Relaxed structures from a DFT study of SiHOH adsorbed on Mo(110)

They can include metastable forms and reference structures, such as a clean host or a free molecule. Learned potentials proposed many of the starting structures, and made any amorphous part.

A slab (H2Mo64OSi), relaxed in rev-vdW-DF2 with the first 32 atoms held:
68
Lattice="10.9074 0 0 -3.6358 10.2836 0 0 0 22.5" pbc="T T F"
Mo 0 0 6
Mo 2.727 0 6
Mo 5.454 0 6
Mo 8.181 0 6
Mo -0.909 2.571 6
Mo 1.818 2.571 6
Mo 4.545 2.571 6
Mo 7.272 2.571 6
Mo -1.818 5.142 6
Mo 0.909 5.142 6
Mo 3.636 5.142 6
Mo 6.363 5.142 6
Mo -2.727 7.713 6
Mo 0 7.713 6
Mo 2.727 7.713 6
Mo 5.454 7.713 6
Mo 0.909 1.285 8.226
Mo 3.636 1.285 8.226
Mo 6.363 1.285 8.226
Mo 9.089 1.285 8.226
Mo 0 3.856 8.226
Mo 2.727 3.856 8.226
Mo 5.454 3.856 8.226
Mo 8.181 3.856 8.226
Mo -0.909 6.427 8.226
Mo 1.818 6.427 8.226
Mo 4.545 6.427 8.226
Mo 7.272 6.427 8.226
Mo -1.818 8.998 8.226
Mo 0.909 8.998 8.226
Mo 3.636 8.998 8.226
Mo 6.363 8.998 8.226
Mo -1.792 5.163 10.43
Mo 1.806 10.252 10.429
Mo 2.72 0.003 10.471
Mo 8.179 0.001 10.464
Mo 10.895 0.009 10.477
Mo 1.816 2.575 10.46
Mo 4.54 2.556 10.462
Mo 7.263 2.577 10.457
Mo 9.997 2.572 10.464
Mo 0.917 5.139 10.459
Mo 3.649 5.133 10.478
Mo 6.375 5.152 10.462
Mo 0.001 7.712 10.46
Mo 2.732 7.706 10.459
Mo 5.449 7.713 10.46
Mo 8.176 7.718 10.471
Mo 6.346 1.219 12.576
Mo 0.878 1.291 12.605
Mo 3.614 1.298 12.603
Mo 0.027 3.842 12.615
Mo 2.706 3.853 12.622
Mo 8.238 3.894 12.576
Mo -0.918 6.424 12.587
Mo 1.807 6.435 12.595
Mo 4.54 6.448 12.622
Mo 7.252 6.444 12.603
Mo -1.799 8.985 12.61
Mo 0.909 9.008 12.586
Mo 3.658 8.977 12.615
Mo 6.347 9.026 12.605
Mo 9.06 1.307 12.677
Mo 5.412 3.887 12.716
Si 6.926 2.815 14.429
H 5.474 3.848 14.535
O 7.022 2.741 16.079
H 7.75 2.203 16.434

A slab (H2Mo64OSi), relaxed in rev-vdW-DF2 with the first 32 atoms held:
68
Lattice="10.9074 0 0 -3.6358 10.2836 0 0 0 22.5" pbc="T T F"
Mo 0 0 6
Mo 2.727 0 6
Mo 5.454 0 6
Mo 8.181 0 6
Mo -0.909 2.571 6
Mo 1.818 2.571 6
Mo 4.545 2.571 6
Mo 7.272 2.571 6
Mo -1.818 5.142 6
Mo 0.909 5.142 6
Mo 3.636 5.142 6
Mo 6.363 5.142 6
Mo -2.727 7.713 6
Mo 0 7.713 6
Mo 2.727 7.713 6
Mo 5.454 7.713 6
Mo 0.909 1.285 8.226
Mo 3.636 1.285 8.226
Mo 6.363 1.285 8.226
Mo 9.089 1.285 8.226
Mo 0 3.856 8.226
Mo 2.727 3.856 8.226
Mo 5.454 3.856 8.226
Mo 8.181 3.856 8.226
Mo -0.909 6.427 8.226
Mo 1.818 6.427 8.226
Mo 4.545 6.427 8.226
Mo 7.272 6.427 8.226
Mo -1.818 8.998 8.226
Mo 0.909 8.998 8.226
Mo 3.636 8.998 8.226
Mo 6.363 8.998 8.226
Mo 8.195 0.021 10.443
Mo 0.891 5.117 10.432
Mo 2.722 7.706 10.434
Mo 1.822 2.566 10.464
Mo 4.545 2.567 10.457
Mo 7.266 2.578 10.468
Mo 9.995 2.566 10.467
Mo 3.634 5.139 10.473
Mo 6.352 5.148 10.467
Mo 9.084 5.144 10.464
Mo -0.003 7.71 10.472
Mo 5.448 7.717 10.468
Mo 8.177 7.711 10.457
Mo -3.628 10.28 10.468
Mo -0.9 10.275 10.467
Mo 1.824 10.279 10.468
Mo 0.908 1.291 12.599
Mo 3.646 1.267 12.607
Mo 6.342 1.319 12.6
Mo 9.1 1.3 12.591
Mo 2.745 3.843 12.606
Mo 0.004 3.862 12.595
Mo 5.448 3.856 12.614
Mo 8.186 3.857 12.6
Mo -0.927 6.44 12.605
Mo 1.794 6.393 12.614
Mo 7.251 6.43 12.607
Mo -1.816 8.992 12.614
Mo 3.665 9.039 12.634
Mo 6.402 8.991 12.6
Mo 4.541 6.401 12.65
Mo 0.887 8.986 12.652
Si 2.717 7.711 14.472
H 3.728 9.081 14.47
O 2.705 7.694 16.128
H 2.188 6.974 16.527

A slab (H2Mo64OSi), relaxed in rev-vdW-DF2 with the first 32 atoms held:
68
Lattice="10.9074 0 0 -3.6358 10.2836 0 0 0 22.5" pbc="T T F"
Mo 0 0 6
Mo 2.727 0 6
Mo 5.454 0 6
Mo 8.181 0 6
Mo -0.909 2.571 6
Mo 1.818 2.571 6
Mo 4.545 2.571 6
Mo 7.272 2.571 6
Mo -1.818 5.142 6
Mo 0.909 5.142 6
Mo 3.636 5.142 6
Mo 6.363 5.142 6
Mo -2.727 7.713 6
Mo 0 7.713 6
Mo 2.727 7.713 6
Mo 5.454 7.713 6
Mo 0.909 1.285 8.226
Mo 3.636 1.285 8.226
Mo 6.363 1.285 8.226
Mo 9.089 1.285 8.226
Mo 0 3.856 8.226
Mo 2.727 3.856 8.226
Mo 5.454 3.856 8.226
Mo 8.181 3.856 8.226
Mo -0.909 6.427 8.226
Mo 1.818 6.427 8.226
Mo 4.545 6.427 8.226
Mo 7.272 6.427 8.226
Mo -1.818 8.998 8.226
Mo 0.909 8.998 8.226
Mo 3.636 8.998 8.226
Mo 6.363 8.998 8.226
Mo 4.564 2.586 10.441
Mo 8.173 7.692 10.447
Mo 2.723 0.008 10.455
Mo 5.455 0 10.467
Mo 8.182 0.001 10.456
Mo -0.902 2.566 10.458
Mo 1.827 2.568 10.476
Mo 7.276 2.569 10.459
Mo -1.815 5.14 10.461
Mo 0.909 5.143 10.457
Mo 3.633 5.143 10.467
Mo 6.364 5.144 10.472
Mo -0.004 7.717 10.465
Mo 2.72 7.72 10.464
Mo 5.45 7.716 10.469
Mo -3.628 10.278 10.476
Mo 3.682 1.308 12.622
Mo 6.386 1.277 12.601
Mo 9.064 1.287 12.606
Mo -0.006 3.884 12.601
Mo 2.719 3.871 12.607
Mo 5.45 3.855 12.596
Mo 8.183 3.855 12.596
Mo -0.901 6.405 12.603
Mo 1.814 6.433 12.605
Mo 4.545 6.422 12.602
Mo 7.267 6.419 12.596
Mo -1.814 8.946 12.632
Mo 0.941 8.984 12.628
Mo 3.634 8.994 12.609
Mo 6.334 8.996 12.591
Mo 0.831 1.342 12.667
Si 2.455 0.288 14.477
H -1.937 9.105 14.525
O 0.998 1.076 15.055
H 1.16 1.967 15.42

A slab (H2Mo64OSi), relaxed in rev-vdW-DF2 with the first 32 atoms held:
68
Lattice="10.9074 0 0 -3.6358 10.2836 0 0 0 22.5" pbc="T T F"
Mo 0 0 6
Mo 2.727 0 6
Mo 5.454 0 6
Mo 8.181 0 6
Mo -0.909 2.571 6
Mo 1.818 2.571 6
Mo 4.545 2.571 6
Mo 7.272 2.571 6
Mo -1.818 5.142 6
Mo 0.909 5.142 6
Mo 3.636 5.142 6
Mo 6.363 5.142 6
Mo -2.727 7.713 6
Mo 0 7.713 6
Mo 2.727 7.713 6
Mo 5.454 7.713 6
Mo 0.909 1.285 8.226
Mo 3.636 1.285 8.226
Mo 6.363 1.285 8.226
Mo 9.089 1.285 8.226
Mo 0 3.856 8.226
Mo 2.727 3.856 8.226
Mo 5.454 3.856 8.226
Mo 8.181 3.856 8.226
Mo -0.909 6.427 8.226
Mo 1.818 6.427 8.226
Mo 4.545 6.427 8.226
Mo 7.272 6.427 8.226
Mo -1.818 8.998 8.226
Mo 0.909 8.998 8.226
Mo 3.636 8.998 8.226
Mo 6.363 8.998 8.226
Mo 5.481 0.032 10.417
Mo 2.736 0.007 10.46
Mo -0.906 2.566 10.465
Mo 1.822 2.564 10.453
Mo 4.541 2.578 10.462
Mo 7.277 2.581 10.462
Mo 6.356 5.141 10.466
Mo 9.078 5.132 10.451
Mo 0.906 5.153 10.482
Mo 3.621 5.15 10.468
Mo -0.007 7.701 10.471
Mo 2.728 7.718 10.463
Mo 5.449 7.711 10.46
Mo 8.178 7.706 10.46
Mo -3.626 10.276 10.464
Mo 4.552 10.281 10.462
Mo 0.925 1.247 12.61
Mo 3.61 1.303 12.613
Mo 6.373 1.293 12.581
Mo 9.08 1.286 12.6
Mo -0.015 3.804 12.559
Mo 2.712 3.836 12.613
Mo 5.455 3.851 12.597
Mo 8.179 3.852 12.613
Mo 4.493 6.433 12.604
Mo 7.282 6.421 12.598
Mo 3.658 8.993 12.622
Mo 6.357 8.983 12.603
Mo 0.99 9.067 12.562
Mo -0.95 6.435 12.653
Mo 1.833 6.367 12.695
Mo -1.85 8.969 12.666
O 0.376 6.512 14.503
Si -0.175 8.273 14.562
H 0.248 5.846 15.209
H -0.404 8.404 16.041
